Relaxed structures: F-43m ZnSe(110) on Cmcm Al2TiO5(010)

3 cells of ZnSe(110) on 2 of Al2TiO5(010), with [1-1-2] along [100]; the film is strained by +3.9% and −1.4% in the plane and −0.9% along its normal. The learned potential PET-MAD placed the film on the substrate, for up to three pairs of terminations. DFT then relaxed up to 6 Å on each side of the interface, with the rest of the substrate held and the rest of the film rigid, and the same atoms of each slab alone.

The interface (32 Al, 80 O, 30 Se, 16 Ti and 30 Zn atoms), relaxed in r2SCAN+rVV10:
188
Lattice="7.1802 0 0 0 9.6411 0 0 0 51.2" pbc="T T F"
O 3.589 0.972 6.843
O 7.179 0.972 6.843
O 3.586 3.851 6.84
O 7.177 3.851 6.84
Ti 3.589 2.413 7.864
Ti 7.179 2.413 7.864
Al 3.589 5.256 7.917
Al 7.179 5.256 7.917
Al 0 9.207 7.92
Al 3.59 9.207 7.92
O 1.794 5.519 8.11
O 5.384 5.519 8.11
O 1.795 8.951 8.115
O 5.385 8.951 8.115
O 3.589 7.234 8.565
O 7.179 7.234 8.565
O 1.794 2.412 8.802
O 5.384 2.412 8.802
O 3.589 0.617 9.426
O 7.179 0.617 9.426
O 3.589 4.205 9.423
O 7.179 4.205 9.423
Ti 1.795 7.231 9.384
Ti 5.385 7.231 9.384
Al 1.793 0.648 9.796
Al 5.384 0.648 9.796
Al 1.793 4.171 9.796
Al 5.383 4.171 9.796
O 1.794 5.931 10.657
O 5.384 5.931 10.657
O 1.793 8.529 10.659
O 5.383 8.529 10.659
O 1.794 1.138 11.531
O 5.384 1.138 11.531
O 1.794 3.681 11.53
O 5.384 3.681 11.53
Al 1.795 5.361 12.405
Al 5.385 5.361 12.405
Al 1.795 9.101 12.405
Al 5.385 9.101 12.405
Ti 1.795 2.41 12.821
Ti 5.385 2.41 12.821
O 0 5.46 12.842
O 3.59 5.46 12.842
O 0 9.002 12.842
O 3.59 9.002 12.842
O 1.795 7.231 13.284
O 5.385 7.231 13.284
O 0 2.41 13.571
O 3.59 2.41 13.571
O 1.795 0.639 14.013
O 5.385 0.639 14.013
O 1.795 4.182 14.013
O 5.385 4.182 14.013
Ti 0 7.231 14.034
Ti 3.59 7.231 14.034
Al 0 0.54 14.449
Al 3.59 0.54 14.449
Al 0 4.28 14.449
Al 3.59 4.28 14.449
O 0 5.948 15.344
O 3.59 5.948 15.344
O 0 8.514 15.344
O 3.59 8.514 15.344
O 0 1.127 16.174
O 3.59 1.127 16.174
O 0 3.693 16.174
O 3.59 3.693 16.174
Al 0 5.361 17.069
Al 3.59 5.361 17.069
Al 0 9.101 17.069
Al 3.59 9.101 17.069
Ti 0 2.41 17.484
Ti 3.59 2.41 17.484
O 1.795 5.46 17.505
O 5.385 5.46 17.505
O 1.795 9.002 17.505
O 5.385 9.002 17.505
O 0 7.231 17.947
O 3.59 7.231 17.947
O 1.795 2.41 18.235
O 5.385 2.41 18.235
O 0 0.639 18.676
O 3.59 0.639 18.676
O 0 4.182 18.676
O 3.59 4.182 18.676
Ti 1.795 7.231 18.697
Ti 5.385 7.231 18.697
Al 1.795 0.54 19.113
Al 5.385 0.54 19.113
Al 1.795 4.28 19.113
Al 5.385 4.28 19.113
O 1.778 5.957 19.995
O 5.394 5.954 19.994
O 1.804 8.505 20.008
O 5.381 8.504 19.996
O 5.417 3.692 20.832
O 1.811 1.119 20.859
O 5.366 1.106 20.85
O 1.76 3.712 20.868
Al 1.763 5.441 21.726
Al 5.407 5.408 21.715
Al 1.841 9.05 21.743
Al 5.347 9.032 21.728
Ti 1.797 2.41 22.146
Ti 5.376 2.404 22.135
O 3.574 5.415 22.08
O 0.005 9.04 22.133
O 0.004 5.471 22.165
O 3.591 9.011 22.175
O 5.405 7.245 22.64
O 1.781 7.217 22.724
O 0.003 2.324 22.912
O 3.581 2.535 22.877
O 5.408 4.132 23.306
O 1.849 0.674 23.409
O 5.364 0.684 23.395
O 1.736 4.159 23.455
Ti 7.171 7.358 23.522
Al 0.008 0.544 23.586
Al 3.581 4.296 23.554
Ti 3.624 7.074 23.591
Al 3.625 0.327 23.849
Al 7.135 4.43 23.755
O 6.911 6.003 24.642
O 3.729 5.652 24.662
O 3.731 8.4 24.687
O 0.088 8.801 24.727
Se 3.445 0.982 26.334
Se 6.448 3.592 26.344
Zn 1.253 9.156 26.5
Se 1.715 6.875 26.645
Zn 6.674 6.023 26.695
Zn 4.186 3.15 26.955
Zn 4.902 9.544 28.153
Se 5.144 7.082 28.305
Se 0.125 0.586 28.375
Zn 0.403 2.994 28.433
Se 2.691 3.932 28.6
Zn 2.823 6.375 28.628
Se 3.834 0.574 30.316
Se 6.286 3.857 30.357
Zn 6.282 6.333 30.356
Zn 1.445 9.516 30.353
Zn 3.956 3.001 30.47
Se 1.45 7.096 30.482
Se 0.268 0.628 32.364
Zn 0.3 3.067 32.364
Se 2.662 3.842 32.364
Zn 2.693 6.281 32.364
Se 5.055 7.056 32.364
Zn 5.086 9.495 32.364
Se 3.858 0.628 34.342
Zn 3.89 3.067 34.343
Se 6.252 3.842 34.342
Zn 6.283 6.281 34.343
Se 1.465 7.056 34.342
Zn 1.496 9.495 34.343
Se 0.268 0.628 36.321
Zn 0.3 3.067 36.322
Se 2.662 3.842 36.321
Zn 2.693 6.281 36.322
Se 5.055 7.056 36.321
Zn 5.086 9.495 36.322
Se 3.858 0.628 38.3
Zn 3.89 3.067 38.3
Se 6.252 3.842 38.3
Zn 6.283 6.281 38.3
Se 1.465 7.056 38.3
Zn 1.496 9.495 38.3
Se 0.283 0.623 40.29
Zn 0.312 3.068 40.252
Se 2.676 3.836 40.29
Zn 2.706 6.282 40.252
Se 5.07 7.05 40.29
Zn 5.099 9.495 40.252
Se 3.858 0.628 42.239
Se 6.251 3.842 42.239
Se 1.464 7.055 42.239
Zn 3.884 3.069 42.324
Zn 6.277 6.283 42.324
Zn 1.49 9.496 42.324
Zn 0.661 2.851 43.737
Zn 3.054 6.065 43.737
Zn 5.447 9.278 43.737
Se 0.371 0.573 44.362
Se 2.764 3.787 44.362
Se 5.157 7.001 44.362

The strained slab of F-43m ZnSe(110) alone (30 Se and 30 Zn atoms), relaxed in r2SCAN+rVV10:
60
Lattice="7.1802 0 0 0 9.6411 0 0 0 32" pbc="T T F"
Se 3.94 0.574 6.97
Se 6.334 3.788 6.97
Se 1.547 7.001 6.97
Zn 4.232 2.85 7.596
Zn 6.625 6.064 7.596
Zn 1.838 9.278 7.596
Zn 0.274 3.069 9.008
Zn 2.667 6.283 9.008
Zn 5.061 9.496 9.008
Se 0.248 0.629 9.095
Se 2.642 3.843 9.094
Se 5.035 7.056 9.095
Se 3.854 0.622 11.042
Se 6.246 3.836 11.042
Se 1.46 7.05 11.043
Zn 3.883 3.068 11.08
Zn 6.277 6.281 11.08
Zn 1.49 9.495 11.08
Se 0.246 0.63 13.032
Zn 0.278 3.069 13.033
Se 2.64 3.843 13.032
Zn 2.671 6.282 13.033
Se 5.033 7.057 13.032
Zn 5.064 9.496 13.033
Se 3.836 0.63 15.011
Zn 3.868 3.069 15.011
Se 6.23 3.843 15.011
Zn 6.261 6.282 15.011
Se 1.443 7.057 15.011
Zn 1.474 9.496 15.011
Se 0.246 0.63 16.989
Zn 0.278 3.069 16.99
Se 2.64 3.843 16.989
Zn 2.671 6.282 16.99
Se 5.033 7.057 16.989
Zn 5.064 9.496 16.99
Se 3.836 0.63 18.968
Zn 3.868 3.069 18.969
Se 6.23 3.843 18.968
Zn 6.261 6.282 18.969
Se 1.443 7.057 18.968
Zn 1.474 9.496 18.969
Zn 0.29 3.069 20.921
Zn 2.684 6.283 20.921
Zn 5.077 9.497 20.921
Se 0.261 0.624 20.958
Se 2.654 3.838 20.958
Se 5.048 7.051 20.958
Se 3.836 0.629 22.907
Se 6.229 3.843 22.907
Se 1.442 7.057 22.907
Zn 3.862 3.07 22.992
Zn 6.255 6.284 22.992
Zn 1.468 9.498 22.992
Zn 0.639 2.853 24.405
Zn 3.032 6.066 24.405
Zn 5.425 9.28 24.405
Se 0.349 0.575 25.03
Se 2.742 3.788 25.03
Se 5.135 7.002 25.03
